Relaxed structures from a DFT study of the etch step (*N)3Si(NH2) + H2O(g) → (*N)3Si(OH) + NH3(g) (H2O replacing NH2) on amorphous Si3N4 with 4.3 NH2 and 4.3 NH per nm²

They can include metastable forms, forms that only their symmetry keeps from distorting, and reference structures, such as a clean host or a free molecule. Many lattices were held, and may come from another functional. Learned potentials proposed many of the starting structures, and made any amorphous part.

A slab (30 H, 46 N, 1 O and 31 Si atoms), relaxed in r2SCAN+rVV10 with the first 39 atoms held:
108
Lattice="10.7284 0 0 0.5929 10.8538 0 0 0 22.5" pbc="T T F"
H 2.188 4.547 6
H 5.754 2.33 6.18
H 10.494 4.261 6.169
H 3.997 7.335 6.398
H 6.981 8.052 6.418
H 3.483 2.948 6.589
H 6.258 10.457 6.727
H 5.228 4.859 6.786
Si 1.007 4.577 6.898
H 1.956 8.568 7.009
H 10.335 1.802 7.179
N 3.734 6.919 7.282
Si 5.192 1.868 7.478
N 3.711 2.662 7.536
N 8.811 6.255 7.483
H 2.967 10.382 7.474
N 5.474 0.144 7.553
H 8.732 0.884 7.606
H 11.187 8.916 7.608
N 0.959 6.191 7.706
Si 7.428 7.49 7.714
N 8.138 0.096 7.828
Si 4.791 5.75 7.882
Si 2.231 7.385 7.867
N 10.335 8.554 8.019
N 1.193 3.546 8.275
Si 10.277 6.88 8.401
N 3.258 10.443 8.433
Si 10.619 2.415 8.501
N 6.178 6.616 8.522
Si 6.697 0.455 8.707
N 6.376 2.136 8.839
Si 2.889 3.427 8.774
Si 9.291 9.658 8.783
Si 8.696 4.95 8.914
N 7.897 8.588 8.904
N 9.094 3.269 8.985
N 3.942 4.813 9.137
N 2.371 7.853 9.543
Si 2.255 0.792 9.617
N 0.54 1.137 9.554
Si 3.486 9.262 9.628
Si 7.495 3.028 9.837
N 9.794 5.968 9.782
N 7.276 4.74 9.896
N 3.084 2.254 9.99
N 4.979 8.621 9.995
Si 6.639 8.917 10.042
Si 6.425 6.198 10.214
N 7.097 10.534 10.345
N 9.649 10.526 10.316
Si 3.918 5.089 10.825
N 3.428 10.559 10.812
Si 10.527 0.295 10.919
Si 1.959 7.065 11.1
N 7.041 7.584 11.094
N 2.294 5.338 11.28
N 5.013 6.276 11.251
Si 10.023 5.763 11.44
N 7.772 2.461 11.46
Si 8.426 10.354 11.507
Si 3.625 2.441 11.621
N 4.617 3.78 11.605
Si 4.695 7.938 11.606
N 0.966 9.692 11.615
N 11.099 7.066 11.736
N 10.494 4.132 11.806
N 3.032 7.981 12.147
N 4.717 1.274 12.282
N 10.483 1.375 12.261
Si 9.446 2.757 12.27
Si 1.411 4.232 12.35
Si 4.377 10.688 12.265
Si 10.632 8.585 12.41
N 8.951 8.876 12.377
Si 6.443 1.783 12.533
N 2.174 2.692 12.545
H 5.072 3.994 12.49
N 8.741 6.05 12.535
Si 7.913 7.523 12.544
N 5.282 9.266 12.568
Si 2.136 9.356 12.842
N 7.371 0.396 12.909
H 8.545 5.311 13.203
N 2.978 10.776 13.348
Si 1.368 1.386 13.452
H 5.739 9.09 13.459
H 7.78 10.64 13.695
N 6.223 2.931 13.807
N 9.043 3.25 13.905
N 0.849 8.788 13.87
N 1.341 4.862 13.988
N 7.021 7.635 14.038
H 7.052 3.454 14.077
H 0.695 5.641 14.081
H 6.396 6.86 14.235
H 2.242 5.207 14.312
H 9.888 3.586 14.364
H 10.245 0.917 14.454
H 8.689 2.495 14.486
H 5.697 2.638 14.618
H 0.958 8.088 14.591
H 3.574 2.08 14.665
O 0.352 1.283 14.77
H 7.621 7.766 14.845
N 2.62 2.038 15.005
H 2.303 2.973 15.255
H 2.553 1.421 15.808

A slab (30 H, 46 N, 1 O and 31 Si atoms), relaxed in r2SCAN+rVV10 with the first 39 atoms held:
108
Lattice="10.7284 0 0 0.5929 10.8538 0 0 0 22.5" pbc="T T F"
H 2.188 4.547 6
H 5.754 2.33 6.18
H 10.494 4.261 6.169
H 3.997 7.335 6.398
H 6.981 8.052 6.418
H 3.483 2.948 6.589
H 6.258 10.457 6.727
H 5.228 4.859 6.786
Si 1.007 4.577 6.898
H 1.956 8.568 7.009
H 10.335 1.802 7.179
N 3.734 6.919 7.282
Si 5.192 1.868 7.478
N 3.711 2.662 7.536
N 8.811 6.255 7.483
H 2.967 10.382 7.474
N 5.474 0.144 7.553
H 8.732 0.884 7.606
H 11.187 8.916 7.608
N 0.959 6.191 7.706
Si 7.428 7.49 7.714
N 8.138 0.096 7.828
Si 4.791 5.75 7.882
Si 2.231 7.385 7.867
N 10.335 8.554 8.019
N 1.193 3.546 8.275
Si 10.277 6.88 8.401
N 3.258 10.443 8.433
Si 10.619 2.415 8.501
N 6.178 6.616 8.522
Si 6.697 0.455 8.707
N 6.376 2.136 8.839
Si 2.889 3.427 8.774
Si 9.291 9.658 8.783
Si 8.696 4.95 8.914
N 7.897 8.588 8.904
N 9.094 3.269 8.985
N 3.942 4.813 9.137
N 2.371 7.853 9.543
Si 2.265 0.796 9.617
N 0.542 1.131 9.551
Si 3.486 9.26 9.628
Si 7.499 3.028 9.838
N 9.792 5.974 9.783
N 7.274 4.739 9.892
N 3.069 2.267 10.011
N 4.98 8.624 9.995
Si 6.638 8.917 10.038
Si 6.423 6.198 10.215
N 7.099 10.531 10.343
N 9.643 10.522 10.312
Si 3.919 5.091 10.828
N 3.432 10.559 10.807
Si 10.529 0.263 10.886
Si 1.966 7.059 11.102
N 7.033 7.589 11.098
N 5.012 6.282 11.245
N 2.296 5.337 11.281
Si 10.032 5.742 11.437
N 7.796 2.458 11.458
Si 8.425 10.336 11.506
Si 3.646 2.454 11.64
N 4.632 3.793 11.615
Si 4.703 7.942 11.611
N 0.965 9.674 11.595
N 10.52 4.109 11.768
N 11.11 7.047 11.759
N 3.036 7.988 12.139
N 4.739 1.274 12.259
N 10.499 1.353 12.25
Si 9.454 2.771 12.269
Si 4.383 10.705 12.263
Si 1.426 4.262 12.402
Si 10.638 8.573 12.413
N 8.961 8.859 12.365
Si 6.462 1.776 12.541
H 5.092 4.015 12.496
N 8.726 6.02 12.508
Si 7.92 7.507 12.539
N 2.216 2.712 12.615
N 5.263 9.275 12.585
Si 2.145 9.359 12.822
N 7.386 0.382 12.896
Si 1.278 1.385 13.223
H 8.586 5.328 13.236
N 2.938 10.821 13.307
H 5.774 9.114 13.449
H 7.856 10.66 13.718
N 6.26 2.905 13.822
N 9.111 3.211 13.917
N 0.859 8.817 13.869
N 1.28 4.896 13.991
N 7.039 7.641 14.031
H 7.113 3.369 14.126
H 1.021 5.871 14.062
H 6.394 6.888 14.244
H 9.937 3.667 14.311
H 8.905 2.415 14.513
H 5.699 2.598 14.605
H 0.974 8.132 14.604
H 1.987 4.654 14.685
O 0.849 1.69 14.788
H 3.805 3.288 14.839
H 7.631 7.79 14.84
H 0.646 0.872 15.257
H 2.575 2.691 15.713
N 3.287 3.419 15.702
H 3.92 3.264 16.478

A slab (30 H, 46 N, 1 O and 31 Si atoms), relaxed in r2SCAN+rVV10 with the first 39 atoms held:
108
Lattice="10.7284 0 0 0.5929 10.8538 0 0 0 22.5" pbc="T T F"
H 2.188 4.547 6
H 5.754 2.33 6.18
H 10.494 4.261 6.169
H 3.997 7.335 6.398
H 6.981 8.052 6.418
H 3.483 2.948 6.589
H 6.258 10.457 6.727
H 5.228 4.859 6.786
Si 1.007 4.577 6.898
H 1.956 8.568 7.009
H 10.335 1.802 7.179
N 3.734 6.919 7.282
Si 5.192 1.868 7.478
N 3.711 2.662 7.536
N 8.811 6.255 7.483
H 2.967 10.382 7.474
N 5.474 0.144 7.553
H 8.732 0.884 7.606
H 11.187 8.916 7.608
N 0.959 6.191 7.706
Si 7.428 7.49 7.714
N 8.138 0.096 7.828
Si 4.791 5.75 7.882
Si 2.231 7.385 7.867
N 10.335 8.554 8.019
N 1.193 3.546 8.275
Si 10.277 6.88 8.401
N 3.258 10.443 8.433
Si 10.619 2.415 8.501
N 6.178 6.616 8.522
Si 6.697 0.455 8.707
N 6.376 2.136 8.839
Si 2.889 3.427 8.774
Si 9.291 9.658 8.783
Si 8.696 4.95 8.914
N 7.897 8.588 8.904
N 9.094 3.269 8.985
N 3.942 4.813 9.137
N 2.371 7.853 9.543
Si 2.262 0.792 9.618
N 0.541 1.137 9.559
Si 3.488 9.26 9.63
Si 7.497 3.032 9.841
N 9.794 5.97 9.782
N 7.274 4.744 9.89
N 3.079 2.258 9.995
N 4.98 8.619 9.996
Si 6.636 8.919 10.04
Si 6.426 6.203 10.218
N 7.099 10.533 10.349
N 9.643 10.52 10.31
Si 3.934 5.082 10.827
N 3.425 10.556 10.813
Si 10.521 0.268 10.89
Si 1.978 7.049 11.097
N 7.024 7.599 11.114
N 5.015 6.277 11.249
N 2.31 5.327 11.288
Si 10.026 5.741 11.434
N 7.795 2.48 11.464
Si 8.422 10.319 11.513
Si 3.662 2.442 11.617
N 4.65 3.779 11.597
Si 4.715 7.939 11.62
N 0.968 9.68 11.601
N 10.514 4.113 11.788
N 0.394 7.029 11.751
N 3.037 7.981 12.139
N 4.743 1.262 12.241
N 10.487 1.357 12.263
Si 9.438 2.77 12.266
N 8.989 8.845 12.339
Si 4.38 10.701 12.27
Si 1.432 4.232 12.365
Si 10.651 8.554 12.383
Si 6.461 1.747 12.544
H 5.125 3.984 12.475
N 8.718 6.017 12.503
N 2.223 2.696 12.572
Si 7.933 7.517 12.552
N 5.235 9.268 12.605
Si 2.149 9.356 12.822
N 7.314 0.312 12.89
Si 1.277 1.387 13.238
H 8.557 5.317 13.219
N 2.932 10.82 13.321
H 5.877 9.167 13.383
H 7.825 0.161 13.764
N 6.239 2.871 13.82
N 9.086 3.203 13.917
N 0.858 8.779 13.862
N 1.293 4.818 14.003
H 0.9 5.751 14.078
N 7.113 7.698 14.054
H 7.062 3.347 14.172
H 9.86 3.729 14.315
H 8.871 2.427 14.536
H 5.58 2.623 14.545
H 2.159 4.796 14.531
H 6.576 6.941 14.453
H 0.998 8.051 14.551
H 7.6 8.216 14.773
H 10.3 10.023 14.784
N 0.839 1.642 14.898
H 9.931 0.587 15.207
H 0.709 2.612 15.164
O 9.812 10.768 15.187
H 1.527 1.226 15.516

A slab (30 H, 46 N, 1 O and 31 Si atoms), relaxed in r2SCAN+rVV10 with the first 39 atoms held:
108
Lattice="10.7284 0 0 0.5929 10.8538 0 0 0 22.5" pbc="T T F"
H 2.188 4.547 6
H 5.754 2.33 6.18
H 10.494 4.261 6.169
H 3.997 7.335 6.398
H 6.981 8.052 6.418
H 3.483 2.948 6.589
H 6.258 10.457 6.727
H 5.228 4.859 6.786
Si 1.007 4.577 6.898
H 1.956 8.568 7.009
H 10.335 1.802 7.179
N 3.734 6.919 7.282
Si 5.192 1.868 7.478
N 3.711 2.662 7.536
N 8.811 6.255 7.483
H 2.967 10.382 7.474
N 5.474 0.144 7.553
H 8.732 0.884 7.606
H 11.187 8.916 7.608
N 0.959 6.191 7.706
Si 7.428 7.49 7.714
N 8.138 0.096 7.828
Si 4.791 5.75 7.882
Si 2.231 7.385 7.867
N 10.335 8.554 8.019
N 1.193 3.546 8.275
Si 10.277 6.88 8.401
N 3.258 10.443 8.433
Si 10.619 2.415 8.501
N 6.178 6.616 8.522
Si 6.697 0.455 8.707
N 6.376 2.136 8.839
Si 2.889 3.427 8.774
Si 9.291 9.658 8.783
Si 8.696 4.95 8.914
N 7.897 8.588 8.904
N 9.094 3.269 8.985
N 3.942 4.813 9.137
N 2.371 7.853 9.543
Si 2.263 0.794 9.618
N 0.541 1.14 9.565
Si 3.485 9.261 9.629
Si 7.498 3.027 9.843
N 9.796 5.971 9.783
N 7.276 4.741 9.897
N 3.084 2.257 9.992
N 4.979 8.625 9.995
Si 6.638 8.918 10.038
Si 6.423 6.198 10.214
N 7.101 10.53 10.343
N 9.645 10.525 10.316
Si 3.921 5.09 10.826
N 3.426 10.557 10.81
Si 10.526 0.27 10.901
Si 1.965 7.06 11.102
N 7.03 7.59 11.099
N 5.012 6.281 11.248
N 2.297 5.337 11.282
Si 10.032 5.747 11.439
N 7.796 2.456 11.464
Si 8.423 10.341 11.51
Si 3.661 2.444 11.617
N 4.64 3.788 11.597
Si 4.702 7.942 11.61
N 0.962 9.678 11.607
N 10.512 4.111 11.781
N 11.11 7.048 11.761
N 3.035 7.985 12.141
N 4.742 1.265 12.24
N 10.492 1.356 12.28
Si 9.441 2.768 12.271
Si 4.382 10.702 12.265
Si 1.431 4.236 12.37
Si 10.636 8.572 12.419
N 8.959 8.86 12.368
H 5.098 4.008 12.478
N 8.738 6.033 12.52
Si 7.916 7.511 12.539
Si 6.451 1.775 12.565
N 2.216 2.694 12.555
N 5.261 9.271 12.587
Si 2.144 9.356 12.829
N 7.389 0.386 12.901
Si 1.299 1.385 13.233
H 8.516 5.297 13.181
N 2.943 10.812 13.315
H 5.778 9.118 13.448
H 7.875 10.673 13.731
N 6.199 2.854 13.854
N 9.069 3.249 13.903
N 0.861 8.802 13.874
N 1.318 4.809 14.004
N 7.025 7.633 14.028
H 1.044 5.779 14.106
H 6.939 3.445 14.201
H 6.35 6.898 14.214
H 9.841 3.778 14.307
H 5.35 2.833 14.411
H 8.765 2.522 14.54
H 2.135 4.619 14.578
H 0.978 8.106 14.598
H 7.617 7.732 14.845
N 1.053 1.705 14.922
H 0.4 2.436 15.171
H 2.737 2.516 15.307
H 0.846 0.864 15.45
O 3.538 3.063 15.499
H 3.688 2.938 16.441

A slab (30 H, 46 N, 1 O and 31 Si atoms), relaxed in r2SCAN+rVV10 with the first 39 atoms held:
108
Lattice="10.7284 0 0 0.5929 10.8538 0 0 0 22.5" pbc="T T F"
H 2.188 4.547 6
H 5.754 2.33 6.18
H 10.494 4.261 6.169
H 3.997 7.335 6.398
H 6.981 8.052 6.418
H 3.483 2.948 6.589
H 6.258 10.457 6.727
H 5.228 4.859 6.786
Si 1.007 4.577 6.898
H 1.956 8.568 7.009
H 10.335 1.802 7.179
N 3.734 6.919 7.282
Si 5.192 1.868 7.478
N 3.711 2.662 7.536
N 8.811 6.255 7.483
H 2.967 10.382 7.474
N 5.474 0.144 7.553
H 8.732 0.884 7.606
H 11.187 8.916 7.608
N 0.959 6.191 7.706
Si 7.428 7.49 7.714
N 8.138 0.096 7.828
Si 4.791 5.75 7.882
Si 2.231 7.385 7.867
N 10.335 8.554 8.019
N 1.193 3.546 8.275
Si 10.277 6.88 8.401
N 3.258 10.443 8.433
Si 10.619 2.415 8.501
N 6.178 6.616 8.522
Si 6.697 0.455 8.707
N 6.376 2.136 8.839
Si 2.889 3.427 8.774
Si 9.291 9.658 8.783
Si 8.696 4.95 8.914
N 7.897 8.588 8.904
N 9.094 3.269 8.985
N 3.942 4.813 9.137
N 2.371 7.853 9.543
Si 2.259 0.792 9.617
N 0.539 1.134 9.557
Si 3.487 9.261 9.629
Si 7.5 3.027 9.841
N 9.795 5.972 9.782
N 7.276 4.739 9.895
N 3.068 2.262 10.001
N 4.981 8.624 9.995
Si 6.64 8.917 10.04
Si 6.425 6.199 10.215
N 7.102 10.531 10.344
N 9.646 10.521 10.316
Si 3.922 5.092 10.828
N 3.431 10.559 10.809
Si 10.529 0.266 10.898
Si 1.966 7.062 11.103
N 7.035 7.588 11.098
N 5.014 6.281 11.247
N 2.299 5.338 11.288
Si 10.032 5.746 11.435
N 7.802 2.454 11.459
Si 8.425 10.337 11.51
Si 3.66 2.443 11.616
N 4.634 3.788 11.601
Si 4.704 7.942 11.611
N 0.964 9.677 11.607
N 10.519 4.11 11.769
N 11.11 7.047 11.759
N 3.037 7.986 12.14
N 4.744 1.269 12.248
N 10.505 1.36 12.266
Si 9.45 2.768 12.265
Si 4.385 10.702 12.266
Si 1.425 4.247 12.38
Si 10.637 8.572 12.42
N 8.96 8.858 12.371
H 5.129 3.994 12.467
N 8.735 6.026 12.513
Si 7.918 7.507 12.543
Si 6.462 1.778 12.563
N 2.231 2.707 12.604
N 5.265 9.273 12.584
Si 2.145 9.355 12.831
N 7.391 0.384 12.9
H 8.541 5.303 13.197
Si 1.288 1.376 13.258
N 2.946 10.812 13.314
H 5.768 9.109 13.452
H 7.886 10.677 13.735
N 6.235 2.895 13.824
N 9.096 3.249 13.899
N 0.862 8.804 13.873
N 1.27 4.838 14.002
N 7.03 7.63 14.029
H 0.965 5.801 14.084
H 7.019 3.442 14.151
H 3.345 3.06 14.295
H 9.874 3.774 14.296
H 6.399 6.869 14.255
H 8.796 2.523 14.539
H 5.477 2.798 14.493
H 2.052 4.67 14.629
H 0.975 8.122 14.611
H 7.604 7.822 14.842
N 0.988 1.635 14.938
H 0.31 2.333 15.209
O 3.586 3.105 15.239
H 0.804 0.769 15.433
H 2.895 2.523 15.6

A slab (30 H, 46 N, 1 O and 31 Si atoms), relaxed in r2SCAN+rVV10 with the first 39 atoms held:
108
Lattice="10.7284 0 0 0.5929 10.8538 0 0 0 22.5" pbc="T T F"
H 2.188 4.547 6
H 5.754 2.33 6.18
H 10.494 4.261 6.169
H 3.997 7.335 6.398
H 6.981 8.052 6.418
H 3.483 2.948 6.589
H 6.258 10.457 6.727
H 5.228 4.859 6.786
Si 1.007 4.577 6.898
H 1.956 8.568 7.009
H 10.335 1.802 7.179
N 3.734 6.919 7.282
Si 5.192 1.868 7.478
N 3.711 2.662 7.536
N 8.811 6.255 7.483
H 2.967 10.382 7.474
N 5.474 0.144 7.553
H 8.732 0.884 7.606
H 11.187 8.916 7.608
N 0.959 6.191 7.706
Si 7.428 7.49 7.714
N 8.138 0.096 7.828
Si 4.791 5.75 7.882
Si 2.231 7.385 7.867
N 10.335 8.554 8.019
N 1.193 3.546 8.275
Si 10.277 6.88 8.401
N 3.258 10.443 8.433
Si 10.619 2.415 8.501
N 6.178 6.616 8.522
Si 6.697 0.455 8.707
N 6.376 2.136 8.839
Si 2.889 3.427 8.774
Si 9.291 9.658 8.783
Si 8.696 4.95 8.914
N 7.897 8.588 8.904
N 9.094 3.269 8.985
N 3.942 4.813 9.137
N 2.371 7.853 9.543
Si 2.262 0.792 9.619
N 0.541 1.138 9.559
Si 3.488 9.26 9.63
Si 7.497 3.032 9.841
N 9.795 5.97 9.782
N 7.274 4.744 9.889
N 3.079 2.258 9.995
N 4.979 8.619 9.996
Si 6.636 8.919 10.039
Si 6.426 6.203 10.218
N 7.099 10.533 10.348
N 9.643 10.52 10.31
Si 3.934 5.081 10.827
N 3.426 10.556 10.813
Si 10.521 0.268 10.891
Si 1.979 7.049 11.097
N 7.022 7.599 11.115
N 5.015 6.276 11.249
N 2.31 5.326 11.287
Si 10.027 5.741 11.433
N 7.795 2.48 11.464
Si 8.422 10.319 11.512
Si 3.662 2.441 11.617
N 4.65 3.779 11.598
Si 4.716 7.938 11.621
N 0.968 9.681 11.601
N 10.515 4.112 11.787
N 0.394 7.028 11.751
N 3.038 7.981 12.139
N 4.743 1.262 12.241
N 10.486 1.357 12.264
Si 9.438 2.771 12.266
N 8.989 8.844 12.336
Si 4.379 10.7 12.271
Si 1.433 4.232 12.364
Si 10.651 8.554 12.382
Si 6.461 1.747 12.544
H 5.124 3.984 12.476
N 8.718 6.015 12.5
N 2.223 2.695 12.572
Si 7.935 7.516 12.551
N 5.234 9.268 12.607
Si 2.149 9.355 12.822
N 7.313 0.31 12.89
Si 1.277 1.387 13.238
H 8.558 5.316 13.217
N 2.931 10.82 13.321
H 5.881 9.169 13.381
H 7.828 0.163 13.762
N 6.239 2.869 13.821
N 9.086 3.209 13.916
N 0.857 8.779 13.861
N 1.294 4.82 14.002
H 0.904 5.754 14.074
N 7.121 7.696 14.056
H 7.06 3.348 14.173
H 9.864 3.73 14.312
H 8.869 2.435 14.537
H 5.581 2.619 14.546
H 2.16 4.797 14.53
H 6.599 6.934 14.465
H 0.996 8.052 14.551
H 7.601 8.23 14.767
H 10.297 10.024 14.782
N 0.838 1.641 14.899
H 9.928 0.588 15.204
H 0.709 2.612 15.165
O 9.808 10.769 15.184
H 1.526 1.226 15.517

A slab (27 H, 45 N, 1 O and 31 Si atoms), relaxed in r2SCAN+rVV10 with the first 39 atoms held:
104
Lattice="10.7284 0 0 0.5929 10.8538 0 0 0 22.5" pbc="T T F"
H 2.188 4.547 6
H 5.754 2.33 6.18
H 10.494 4.261 6.169
H 3.997 7.335 6.398
H 6.981 8.052 6.418
H 3.483 2.948 6.589
H 6.258 10.457 6.727
H 5.228 4.859 6.786
Si 1.007 4.577 6.898
H 1.956 8.568 7.009
H 10.335 1.802 7.179
N 3.734 6.919 7.282
Si 5.192 1.868 7.478
N 3.711 2.662 7.536
N 8.811 6.255 7.483
H 2.967 10.382 7.474
N 5.474 0.144 7.553
H 8.732 0.884 7.606
H 11.187 8.916 7.608
N 0.959 6.191 7.706
Si 7.428 7.49 7.714
N 8.138 0.096 7.828
Si 4.791 5.75 7.882
Si 2.231 7.385 7.867
N 10.335 8.554 8.019
N 1.193 3.546 8.275
Si 10.277 6.88 8.401
N 3.258 10.443 8.433
Si 10.619 2.415 8.501
N 6.178 6.616 8.522
Si 6.697 0.455 8.707
N 6.376 2.136 8.839
Si 2.889 3.427 8.774
Si 9.291 9.658 8.783
Si 8.696 4.95 8.914
N 7.897 8.588 8.904
N 9.094 3.269 8.985
N 3.942 4.813 9.137
N 2.371 7.853 9.543
Si 2.262 0.795 9.617
N 0.54 1.131 9.551
Si 3.485 9.261 9.63
Si 7.497 3.029 9.838
N 9.794 5.972 9.784
N 7.274 4.74 9.891
N 3.073 2.263 10.003
N 4.98 8.627 9.997
Si 6.639 8.917 10.039
Si 6.423 6.199 10.215
N 7.101 10.532 10.344
N 9.645 10.516 10.313
Si 3.919 5.092 10.826
N 3.425 10.559 10.812
Si 10.527 0.263 10.889
Si 1.963 7.061 11.101
N 7.033 7.59 11.1
N 5.011 6.282 11.246
N 2.293 5.338 11.272
Si 10.03 5.744 11.439
N 7.792 2.46 11.458
Si 8.425 10.336 11.509
Si 3.647 2.45 11.632
N 4.628 3.791 11.607
Si 4.702 7.942 11.612
N 0.964 9.677 11.608
N 10.518 4.112 11.782
N 11.109 7.046 11.761
N 3.035 7.986 12.142
N 10.49 1.358 12.248
N 4.739 1.272 12.253
Si 9.444 2.771 12.272
Si 4.381 10.705 12.266
Si 1.433 4.248 12.379
Si 10.637 8.571 12.42
N 8.96 8.86 12.371
Si 6.458 1.777 12.545
H 5.106 4.008 12.48
N 8.72 6.017 12.506
Si 7.92 7.507 12.542
N 2.211 2.698 12.592
N 5.258 9.275 12.588
Si 2.143 9.358 12.835
N 7.386 0.386 12.895
Si 1.262 1.38 13.223
H 8.593 5.333 13.244
N 2.94 10.824 13.323
H 5.771 9.108 13.449
H 7.899 10.687 13.736
N 6.236 2.903 13.818
N 9.097 3.192 13.925
N 0.861 8.801 13.871
N 1.34 4.89 13.983
N 7.045 7.638 14.037
H 1.203 5.89 14.061
H 7.065 3.354 14.19
H 9.922 3.638 14.328
H 6.474 6.842 14.299
H 8.902 2.381 14.504
H 5.531 2.702 14.512
H 2.055 4.582 14.628
H 0.958 8.135 14.625
O 0.779 1.669 14.769
H 7.619 7.9 14.829
H 1.274 1.133 15.395

A slab (27 H, 45 N, 1 O and 31 Si atoms), relaxed in r2SCAN+rVV10 with the first 39 atoms held:
104
Lattice="10.7284 0 0 0.5929 10.8538 0 0 0 22.5" pbc="T T F"
H 2.188 4.547 6
H 5.754 2.33 6.18
H 10.494 4.261 6.169
H 3.997 7.335 6.398
H 6.981 8.052 6.418
H 3.483 2.948 6.589
H 6.258 10.457 6.727
H 5.228 4.859 6.786
Si 1.007 4.577 6.898
H 1.956 8.568 7.009
H 10.335 1.802 7.179
N 3.734 6.919 7.282
Si 5.192 1.868 7.478
N 3.711 2.662 7.536
N 8.811 6.255 7.483
H 2.967 10.382 7.474
N 5.474 0.144 7.553
H 8.732 0.884 7.606
H 11.187 8.916 7.608
N 0.959 6.191 7.706
Si 7.428 7.49 7.714
N 8.138 0.096 7.828
Si 4.791 5.75 7.882
Si 2.231 7.385 7.867
N 10.335 8.554 8.019
N 1.193 3.546 8.275
Si 10.277 6.88 8.401
N 3.258 10.443 8.433
Si 10.619 2.415 8.501
N 6.178 6.616 8.522
Si 6.697 0.455 8.707
N 6.376 2.136 8.839
Si 2.889 3.427 8.774
Si 9.291 9.658 8.783
Si 8.696 4.95 8.914
N 7.897 8.588 8.904
N 9.094 3.269 8.985
N 3.942 4.813 9.137
N 2.371 7.853 9.543
Si 2.262 0.795 9.616
N 0.539 1.133 9.554
Si 3.483 9.262 9.63
Si 7.497 3.029 9.838
N 9.798 5.967 9.786
N 7.274 4.741 9.893
N 3.08 2.259 9.995
N 4.978 8.628 9.997
Si 6.637 8.918 10.038
Si 6.422 6.199 10.215
N 7.101 10.531 10.344
N 9.644 10.515 10.314
Si 3.917 5.096 10.825
N 3.421 10.56 10.813
Si 10.525 0.262 10.889
Si 1.961 7.065 11.1
N 7.032 7.59 11.099
N 5.01 6.284 11.247
N 2.288 5.342 11.261
Si 10.035 5.743 11.446
N 7.793 2.459 11.458
Si 8.424 10.335 11.51
Si 3.651 2.448 11.622
N 4.626 3.793 11.603
Si 4.699 7.944 11.612
N 0.962 9.678 11.609
N 10.523 4.113 11.807
N 11.108 7.049 11.763
N 3.033 7.991 12.138
N 4.739 1.271 12.248
N 10.486 1.354 12.252
Si 9.443 2.769 12.269
Si 4.378 10.706 12.266
Si 1.457 4.255 12.382
Si 10.635 8.572 12.423
N 8.958 8.858 12.373
Si 6.455 1.775 12.546
H 5.088 4.015 12.483
N 8.729 6.024 12.516
Si 7.916 7.507 12.541
N 2.207 2.689 12.565
N 5.255 9.276 12.59
Si 2.141 9.359 12.835
N 7.386 0.386 12.895
Si 1.267 1.384 13.21
H 8.549 5.313 13.216
N 2.936 10.826 13.325
H 5.78 9.118 13.445
H 7.887 10.682 13.733
N 6.22 2.89 13.822
N 9.065 3.174 13.922
N 0.861 8.803 13.875
N 1.56 4.924 13.96
N 7.023 7.632 14.028
H 7.025 3.367 14.209
H 1.191 5.84 14.163
H 6.364 6.887 14.226
H 9.88 3.594 14.36
H 8.833 2.358 14.481
H 5.464 2.741 14.473
H 0.97 8.127 14.617
O 0.807 1.73 14.759
H 1.553 4.306 14.759
H 7.606 7.769 14.845
H 1.279 1.178 15.389

A slab (27 H, 45 N, 1 O and 31 Si atoms), relaxed in r2SCAN+rVV10 with the first 39 atoms held:
104
Lattice="10.7284 0 0 0.5929 10.8538 0 0 0 22.5" pbc="T T F"
H 2.188 4.547 6
H 5.754 2.33 6.18
H 10.494 4.261 6.169
H 3.997 7.335 6.398
H 6.981 8.052 6.418
H 3.483 2.948 6.589
H 6.258 10.457 6.727
H 5.228 4.859 6.786
Si 1.007 4.577 6.898
H 1.956 8.568 7.009
H 10.335 1.802 7.179
N 3.734 6.919 7.282
Si 5.192 1.868 7.478
N 3.711 2.662 7.536
N 8.811 6.255 7.483
H 2.967 10.382 7.474
N 5.474 0.144 7.553
H 8.732 0.884 7.606
H 11.187 8.916 7.608
N 0.959 6.191 7.706
Si 7.428 7.49 7.714
N 8.138 0.096 7.828
Si 4.791 5.75 7.882
Si 2.231 7.385 7.867
N 10.335 8.554 8.019
N 1.193 3.546 8.275
Si 10.277 6.88 8.401
N 3.258 10.443 8.433
Si 10.619 2.415 8.501
N 6.178 6.616 8.522
Si 6.697 0.455 8.707
N 6.376 2.136 8.839
Si 2.889 3.427 8.774
Si 9.291 9.658 8.783
Si 8.696 4.95 8.914
N 7.897 8.588 8.904
N 9.094 3.269 8.985
N 3.942 4.813 9.137
N 2.371 7.853 9.543
Si 2.262 0.795 9.617
N 0.54 1.134 9.557
Si 3.485 9.262 9.629
Si 7.498 3.029 9.839
N 9.797 5.969 9.783
N 7.275 4.741 9.895
N 3.077 2.261 9.999
N 4.979 8.625 9.995
Si 6.638 8.918 10.039
Si 6.422 6.2 10.215
N 7.103 10.531 10.345
N 9.647 10.519 10.314
Si 3.921 5.093 10.826
N 3.429 10.559 10.808
Si 10.53 0.262 10.896
Si 1.964 7.065 11.105
N 7.033 7.59 11.098
N 5.011 6.283 11.249
N 2.297 5.338 11.284
Si 10.032 5.745 11.438
N 7.795 2.46 11.462
Si 8.427 10.335 11.509
Si 3.654 2.448 11.624
N 4.638 3.789 11.596
Si 4.699 7.945 11.612
N 0.967 9.673 11.606
N 10.515 4.109 11.781
N 11.109 7.046 11.759
N 3.035 7.99 12.144
N 4.743 1.27 12.245
N 10.494 1.354 12.262
Si 9.451 2.763 12.266
Si 4.379 10.705 12.265
Si 1.433 4.239 12.377
Si 10.638 8.571 12.422
N 8.96 8.858 12.369
Si 6.456 1.771 12.543
H 5.104 4.007 12.474
N 8.732 6.028 12.513
Si 7.917 7.51 12.54
N 2.221 2.698 12.583
N 5.263 9.276 12.584
Si 2.141 9.364 12.843
N 7.393 0.387 12.897
Si 1.284 1.379 13.245
H 8.531 5.308 13.196
N 2.945 10.826 13.315
H 5.769 9.118 13.45
H 7.886 10.678 13.731
N 6.215 2.885 13.823
N 9.1 3.224 13.913
N 0.857 8.804 13.869
N 1.3 4.856 13.995
N 7.028 7.633 14.028
H 1.126 5.852 14.07
H 6.998 3.405 14.192
H 6.366 6.892 14.229
H 9.821 3.818 14.32
H 5.478 2.709 14.489
H 8.771 2.521 14.563
H 2.051 4.594 14.622
H 0.943 8.181 14.658
O 0.879 1.648 14.805
H 7.612 7.771 14.845
H 10.843 2.222 14.911
